Relaxed surfaces of CuCoO2 (R-3m)

Miller indices refer to the conventional cell with roughly a = 2.8 Å, c = 16.9 Å. A slab's termination, or an adsorbate's site, needn't be the most stable one. Unless it was free, the lattice is the bulk crystal's, which may come from another functional.

A (01-12) slab with OH added as an adsorbate (Co8Cu8HO17, net moment 1 μB), relaxed in r2SCAN with the first 10 atoms held:
34
Lattice="5.6648 0 0 0 5.8586 0 0 0 22.2333" pbc="T T F"
O 2.831 2.781 5.914
O 5.664 2.781 5.914
Co 1.415 1.696 6.397
Co 4.247 1.696 6.397
Cu 2.831 4.511 6.44
Cu 5.663 4.511 6.44
O 2.831 0.453 6.812
O 5.663 0.453 6.812
O 1.414 2.041 8.206
O 4.247 2.041 8.206
Co 2.83 0.881 8.687
Co 5.662 0.883 8.688
Cu 1.41 3.824 8.674
Cu 4.25 3.824 8.677
O 1.41 5.584 9.201
O 4.249 5.584 9.206
O 2.829 1.349 10.53
O 5.662 1.352 10.535
Co 1.406 0.19 11.048
Cu 0.007 3.124 11.044
Cu 2.824 3.112 11.046
Co 4.249 0.192 11.054
O 2.826 4.892 11.512
O 5.663 4.89 11.567
O 1.404 0.65 12.895
O 4.227 0.664 12.909
Cu 1.389 2.453 13.31
Cu 4.262 2.462 13.282
Co 2.812 5.283 13.349
Co 5.641 5.333 13.477
O 4.243 4.192 13.782
O 1.425 4.179 13.87
O 0.012 0.213 15.094
H 0.451 5.447 15.688

A (01-12) slab with O2H added as an adsorbate (Co8Cu8HO18, net moment 1 μB), relaxed in r2SCAN with the first 10 atoms held:
35
Lattice="5.6648 0 0 0 5.8586 0 0 0 22.2333" pbc="T T F"
O 2.831 2.781 5.914
O 5.664 2.781 5.914
Co 1.415 1.696 6.397
Co 4.247 1.696 6.397
Cu 2.831 4.511 6.44
Cu 5.663 4.511 6.44
O 2.831 0.453 6.812
O 5.663 0.453 6.812
O 1.414 2.041 8.206
O 4.247 2.041 8.206
Co 2.83 0.881 8.687
Co 5.662 0.883 8.688
Cu 1.411 3.825 8.67
Cu 4.249 3.825 8.675
O 1.411 5.583 9.199
O 4.249 5.584 9.207
O 2.826 1.349 10.528
O 5.661 1.355 10.534
Co 1.409 0.188 11.044
Cu 2.835 3.112 11.05
Co 4.247 0.198 11.056
Cu 5.661 3.127 11.054
O 2.834 4.892 11.517
O 5.653 4.899 11.574
O 1.416 0.647 12.883
O 4.233 0.668 12.917
Cu 1.412 2.454 13.25
Cu 4.266 2.472 13.283
Co 2.822 5.282 13.358
Co 0.006 5.33 13.458
O 1.431 4.162 13.822
O 4.241 4.195 13.831
O 0.013 0.244 15.069
O 1.317 0.299 15.632
H 1.294 1.177 16.043
